Relaxed point defects in Zn2CdMgTe4 (I-4)

Each is one defect in a periodic cell, named by the atoms that it adds and removes. Nearby atoms may have rearranged, and its site needn't be the most stable one. Unless it was free, the lattice is the bulk crystal's, which may come from another functional.

One Cd vacancy (Cd7Mg8Te32Zn16), relaxed in r2SCAN+rVV10:
63
Lattice="-12.6162 0 0 0 -12.6162 0 18.9243 18.9243 12.4339" pbc="T T T"
Cd -9.466 -9.471 0.011
Zn 0 -6.308 0
Cd -3.15 -3.145 0.011
Zn -6.308 0 0
Zn 0 0 0.019
Te -7.74 -7.867 1.576
Te -1.433 -7.889 1.579
Te -4.876 -4.749 1.576
Te 1.433 -4.727 1.579
Te -1.434 -1.562 1.59
Te -7.776 -1.541 1.584
Te -4.84 1.541 1.584
Te 1.434 1.562 1.59
Mg -3.147 -6.311 3.114
Mg 3.147 -6.305 3.114
Zn -6.313 -3.135 3.111
Zn -6.303 3.135 3.111
Zn 0.064 -3.092 3.185
Mg 3.073 -0.052 3.193
Mg -3.073 0.052 3.193
Zn -0.064 3.092 3.185
Te -1.593 -4.585 4.645
Te -4.701 -1.71 4.642
Te 4.701 1.71 4.642
Te 1.593 4.585 4.645
Te 4.699 -4.572 4.655
Te -4.699 4.572 4.655
Te 1.439 -1.589 4.817
Te -1.439 1.589 4.817
Zn 3.087 -3.089 6.178
Cd 6.308 0 6.217
Zn -3.087 3.089 6.178
Cd 0 6.308 6.217
Cd 6.308 6.308 6.217
Zn -3.089 -3.087 6.256
Zn 3.089 3.087 6.256
Te 1.589 1.439 7.617
Te 11.027 11.177 7.617
Te 8.031 1.593 7.789
Te 4.572 4.699 7.779
Te 10.906 4.701 7.791
Te 1.71 7.915 7.791
Te 8.044 7.917 7.779
Te 4.585 11.023 7.789
Mg 12.668 3.073 9.241
Mg 12.564 9.543 9.241
Zn 9.524 12.552 9.249
Zn 3.092 12.68 9.249
Mg 6.305 3.147 9.32
Zn 3.135 6.303 9.323
Zn 9.481 6.313 9.323
Mg 6.311 9.469 9.32
Te 14.179 11.182 10.844
Te 11.054 14.05 10.844
Te 14.157 4.84 10.85
Te 7.867 4.876 10.858
Te 4.749 7.74 10.858
Te 11.075 7.776 10.85
Te 7.889 11.183 10.855
Te 4.727 14.05 10.855
Cd 15.762 9.466 12.422
Zn 12.616 12.616 12.414
Cd 9.471 15.766 12.422
